Relaxed structures from a DFT study of the aqueous equilibrium [Ag(HSO4)(H2O)3] ⇌ [Ag(SO4)(H2O)3]⁻ + H⁺; ligand, in any protonation state: sulfate

They can include metastable forms and fragments. Learned potentials proposed many of the starting structures.

A dissolved species (1 Ag, 7 H, 7 O and 1 S atoms, singlet), relaxed in B3LYP-D4 in a continuum of water:
16
pbc="F F F"
Ag -1.196 0.545 -0.43
O 1.076 1.54 -0.02
S 2.257 0.67 -0.077
O 3.511 1.359 0.152
O 2.255 -0.171 -1.281
O 2.14 -0.323 1.169
O -2.996 1.657 0.451
O -0.311 -1.328 1.102
O -0.259 -0.526 -2.296
H 0.695 -0.504 -2.043
H -2.923 1.728 1.417
H -0.408 -2.213 0.714
H -3.824 1.172 0.3
H -0.749 -1.376 1.968
H -0.504 -1.464 -2.304
H 1.238 -0.766 1.178

A dissolved species (1 Ag, 5 H, 6 O and 1 S atoms, singlet), relaxed in B3LYP-D4 in a continuum of water:
13
pbc="F F F"
Ag 0.905 0.969 0.155
O 1.536 -1.099 -0.342
S 0.698 -2.264 0.046
O 0.253 -2.17 1.427
O 1.315 -3.518 -0.329
O -0.602 -2.182 -0.873
O 0.761 3.101 0.796
O -1.553 0.238 -0.391
H -1.067 -1.303 -0.726
H 0.252 3.637 0.166
H 1.629 3.534 0.854
H -2.176 0.334 0.348
H -1.95 0.724 -1.131

A dissolved species (1 Ag, 5 H, 6 O and 1 S atoms, singlet), relaxed in B3LYP-D4 in a continuum of water:
13
pbc="F F F"
Ag -1.389 0.051 0.03
O 1.225 -0.121 2.375
S 1.043 -1.377 1.667
O -0.351 -1.536 1.175
O 1.956 -1.316 0.36
O 1.504 -2.559 2.362
O 0.922 0.657 -1.062
O -2.891 1.433 -0.878
H -3.39 1.005 -1.593
H 1.242 1.557 -0.887
H -2.462 2.2 -1.294
H 1.662 -0.553 -0.227
H 0.93 0.561 -2.029

A dissolved species (1 Ag, 5 H, 6 O and 1 S atoms, singlet), relaxed in B3LYP-D4 in a continuum of water:
13
pbc="F F F"
Ag -1.506 0.146 -0.41
O 0.75 0.9 0.444
S 2.022 0.2 0.261
O 3.185 1.059 0.272
O 1.981 -0.747 -0.855
O 2.236 -0.693 1.593
O -2.955 1.555 0.553
O -0.521 -1.462 -1.633
H -0.665 -1.325 -2.583
H -2.648 1.839 1.431
H -3.826 1.153 0.707
H 0.441 -1.294 -1.478
H 1.504 -1.33 1.699

A dissolved species with 12 outer waters (1 Ag, 31 H, 19 O and 1 S atoms, singlet), relaxed in B3LYP-D4 in a continuum of water:
52
pbc="F F F"
Ag -0.294 0.43 -0.738
O 2.143 0.493 0.294
S 2.815 -0.796 0.55
O 4.137 -0.661 1.12
O 2.775 -1.639 -0.658
O 1.962 -1.524 1.651
O -1.944 1.865 -0.134
O -0.435 -1.575 0.85
O 0.759 -0.819 -2.387
H 1.509 -1.222 -1.898
H -1.796 2.029 0.829
H -0.644 -2.452 0.441
H -2.746 1.293 -0.149
H -1.171 -1.328 1.463
H 0.108 -1.55 -2.591
H 0.959 -1.568 1.376
O 1.184 2.44 2.02
H 1.095 3.151 1.335
H 1.554 1.681 1.518
O -1.396 1.943 2.551
H -0.419 2.113 2.449
H -1.732 2.628 3.148
O -3.899 -0.058 0.103
H -4.822 0.166 0.294
H -3.5 -0.339 0.962
O -1.139 -2.644 -2.808
H -1.055 -3.192 -1.995
H -1.935 -2.08 -2.653
O 0.926 4.202 -0.056
H 1.462 3.666 -0.698
H 1.407 5.038 0.039
O -0.651 -3.953 -0.42
H 0.315 -4.185 -0.459
H -1.103 -4.726 -0.05
O 2.024 -4.319 -0.544
H 2.328 -4.741 -1.362
H 2.349 -3.392 -0.599
O 2.427 2.552 -1.614
H 2.44 1.785 -1.008
H 2 2.213 -2.436
O -2.433 -0.564 2.362
H -2.731 -0.942 3.202
H -2.07 0.335 2.569
O 1.255 1.433 -3.873
H 1.045 0.574 -3.434
H 0.393 1.827 -4.075
O -3.29 -0.967 -2.437
H -4.108 -1.34 -2.797
H -3.514 -0.706 -1.514
O 2.883 3.134 4.086
H 2.306 3.393 4.819
H 2.266 2.898 3.354

A dissolved species (1 Ag, 4 H, 6 O and 1 S atoms, charge -1, singlet), relaxed in B3LYP-D4 in a continuum of water:
12
pbc="F F F"
Ag 0.326 0.267 1.11
O -1.734 0.485 0.449
S -2.234 -0.374 -0.703
O -2.105 -1.797 -0.328
O -3.637 -0.002 -0.96
O -1.391 -0.081 -1.9
O 1.249 -0.204 -1.32
O 2.254 0.125 2.231
H 1.649 0.637 -1.59
H 2.302 0.746 2.976
H 3.012 0.35 1.666
H 0.308 -0.152 -1.63

A dissolved species (1 Ag, 2 H, 5 O and 1 S atoms, charge -1, singlet), relaxed in B3LYP-D4 in a continuum of water:
9
pbc="F F F"
Ag 1.04 -0.319 -0.006
O -2.05 0.606 1.369
S -1.492 1.535 0.363
O 0.038 1.486 0.456
O -1.889 1.13 -1.004
O -1.885 2.931 0.646
O 2.202 -2.114 -0.457
H 1.882 -2.893 0.029
H 2.154 -2.362 -1.395

A dissolved species (1 Ag, 4 H, 6 O and 1 S atoms, charge -1, singlet), relaxed in B3LYP-D4 in a continuum of water:
12
pbc="F F F"
Ag 0.502 -1.726 0.112
O -1.581 -0.362 0.354
S -1.194 1.064 0.118
O -0.577 1.172 -1.242
O -2.378 1.939 0.207
O -0.183 1.463 1.148
O 0.285 -1.204 -2.141
O 1.164 -0.67 2.068
H 1.147 -1.104 -2.575
H 0.725 0.194 1.827
H 2.117 -0.489 2.07
H -0.028 -0.277 -1.945

A dissolved species (1 Ag, 2 H, 5 O and 1 S atoms, charge -1, singlet), relaxed in B3LYP-D4 in a continuum of water:
9
pbc="F F F"
Ag 0.188 -0.904 -0.363
O 0.067 0.128 1.481
S -0.379 1.595 1.478
O 0.578 2.371 0.659
O -0.365 2.039 2.887
O -1.741 1.667 0.904
O 0.295 -2.019 -2.239
H 0.213 -2.979 -2.11
H 1.144 -1.897 -2.698

A dissolved species (1 Ag, 4 H, 6 O and 1 S atoms, charge -1, singlet), relaxed in B3LYP-D4 in a continuum of water:
12
pbc="F F F"
Ag -0.327 -0.639 -0.955
O -0.546 1.528 -0.931
S 0.196 2.342 0.119
O 1.649 2.163 -0.076
O -0.206 1.841 1.467
O -0.205 3.752 -0.044
O -0.019 -0.851 1.633
O -0.179 -2.802 -1.514
H -0.678 -3.017 -2.319
H 0.912 -1.084 1.77
H -0.044 0.14 1.675
H -0.553 -3.375 -0.824

A dissolved species (1 Ag, 4 H, 6 O and 1 S atoms, charge -1, singlet), relaxed in B3LYP-D4 in a continuum of water:
12
pbc="F F F"
Ag -0.314 -0.739 -0.875
O -0.794 1.382 -0.92
S 0.101 2.365 -0.182
O 1.462 2.292 -0.753
O 0.129 1.981 1.26
O -0.485 3.709 -0.342
O 0.447 -0.673 1.654
O 0.045 -2.905 -1.289
H -0.659 -3.307 -1.825
H 0.334 0.311 1.603
H -0.33 -0.99 2.14
H 0.064 -3.425 -0.468

A dissolved species (1 Ag, 6 H, 7 O and 1 S atoms, charge -1, singlet), relaxed in B3LYP-D4 in a continuum of water:
15
pbc="F F F"
Ag 0.839 -0.847 -0.099
O 0.007 0.299 -1.94
S -1.045 1.35 -1.712
O -0.495 2.388 -0.791
O -1.419 1.956 -3.002
O -2.234 0.708 -1.076
O 1.058 1.35 1.146
O 2.394 -2.458 0.506
O -1.532 -1.172 0.721
H -1.57 -0.778 1.606
H 1.949 -3.254 0.839
H 0.465 1.806 0.491
H 2.93 -2.145 1.252
H 0.526 1.263 1.95
H -1.874 -0.467 0.11

A dissolved species (1 Ag, 4 H, 6 O and 1 S atoms, charge -1, singlet), relaxed in B3LYP-D4 in a continuum of water:
12
pbc="F F F"
Ag 0.617 1.034 -0.229
O 1.193 -0.249 1.436
S 0.582 -1.636 1.558
O 1.112 -2.25 2.79
O -0.901 -1.485 1.648
O 0.938 -2.424 0.36
O 0.544 2.611 -1.816
O -1.846 0.159 -0.275
H 1.391 2.706 -2.284
H -0.102 2.393 -2.509
H -1.587 -0.507 0.414
H -1.938 -0.35 -1.094

A dissolved species (1 Ag, 6 H, 7 O and 1 S atoms, charge -1, singlet), relaxed in B3LYP-D4 in a continuum of water:
15
pbc="F F F"
Ag 0.281 1.165 -0.093
O 0.862 -0.073 1.774
S 0.469 -1.524 1.825
O 0.944 -2.113 3.088
O -1.018 -1.621 1.731
O 1.083 -2.227 0.66
O 0.413 3.251 -1.09
O -2.065 0.21 0.052
O 1.107 -0.728 -1.578
H 0.945 3.21 -1.902
H -0.466 3.538 -1.388
H -1.757 -0.52 0.653
H -2.245 -0.222 -0.796
H 1.094 -1.357 -0.809
H 0.354 -0.988 -2.129

A dissolved species (1 Ag, 6 H, 7 O and 1 S atoms, charge -1, singlet), relaxed in B3LYP-D4 in a continuum of water:
15
pbc="F F F"
Ag 0.687 -0.832 0.143
O 0.985 1.345 -0.653
S -0.202 2.267 -0.642
O -1.277 1.677 -1.494
O -0.7 2.391 0.76
O 0.197 3.587 -1.162
O 1.849 -2.82 0.411
O -0.428 0.126 2.18
O -1.52 -0.973 -1.072
H 2.328 -3.053 -0.401
H 1.231 -3.556 0.552
H -0.546 1.009 1.737
H 0.26 0.267 2.848
H -1.363 -1.431 -1.911
H -1.501 -0.004 -1.297

A dissolved species (1 Ag, 6 H, 7 O and 1 S atoms, charge -1, singlet), relaxed in B3LYP-D4 in a continuum of water:
15
pbc="F F F"
Ag 0.697 -0.824 0.149
O 1.001 1.351 -0.645
S -0.189 2.268 -0.654
O -1.245 1.677 -1.53
O -0.716 2.385 0.739
O 0.215 3.592 -1.161
O 1.852 -2.822 0.382
O -0.409 0.14 2.186
O -1.511 -0.968 -1.074
H 2.141 -3.158 -0.482
H 1.264 -3.511 0.731
H -0.54 1.016 1.733
H 0.282 0.296 2.846
H -1.356 -1.439 -1.907
H -1.485 -0.004 -1.312

A dissolved species with 12 outer waters (1 Ag, 30 H, 19 O and 1 S atoms, charge -1, singlet), relaxed in B3LYP-D4 in a continuum of water:
51
pbc="F F F"
Ag 0.814 -1.93 1.255
O -0.097 0.343 1
S -1.44 0.609 1.625
O -2.441 -0.292 0.993
O -1.354 0.348 3.076
O -1.807 2.027 1.377
O 2.424 -3.187 0.159
O 0.511 -1.614 3.59
O -1.25 -2.545 -0.16
H 2.797 -2.492 -0.434
H 1.852 -3.77 -0.392
H -0.135 -0.872 3.544
H 1.391 -1.206 3.784
H -1.161 -2.174 -1.068
H -1.781 -1.867 0.313
O -1.154 -1.277 -2.631
H -1.909 -0.667 -2.414
H -1.344 -1.661 -3.5
O -2.07 2.891 -1.266
H -1.17 2.923 -1.667
H -1.923 2.659 -0.322
O 3.244 -0.89 -1.036
H 2.39 -0.464 -1.315
H 3.869 -0.744 -1.762
O 0.477 2.839 -2.383
H 0.44 2.864 -3.351
H 0.666 1.894 -2.156
O 3.734 0.402 1.436
H 3.606 -0.091 0.595
H 3.126 1.173 1.361
O -5.704 0.124 -2.371
H -5.69 -0.14 -3.302
H -4.752 0.21 -2.121
O -3.057 0.359 -1.641
H -2.739 1.298 -1.651
H -2.916 0.087 -0.703
O 0.411 -4.745 -0.912
H 0.277 -4.798 -1.87
H -0.273 -4.12 -0.598
O 0.847 0.253 -1.572
H 0.231 -0.322 -2.082
H 0.436 0.307 -0.678
O -0.1 3.984 2.375
H -0.756 3.33 2.039
H -0.306 4.806 1.907
O 3.049 -0.661 3.857
H 3.185 0.079 4.468
H 3.3 -0.306 2.965
O 1.796 2.342 1.057
H 1.111 1.637 1.019
H 1.348 3.051 1.564
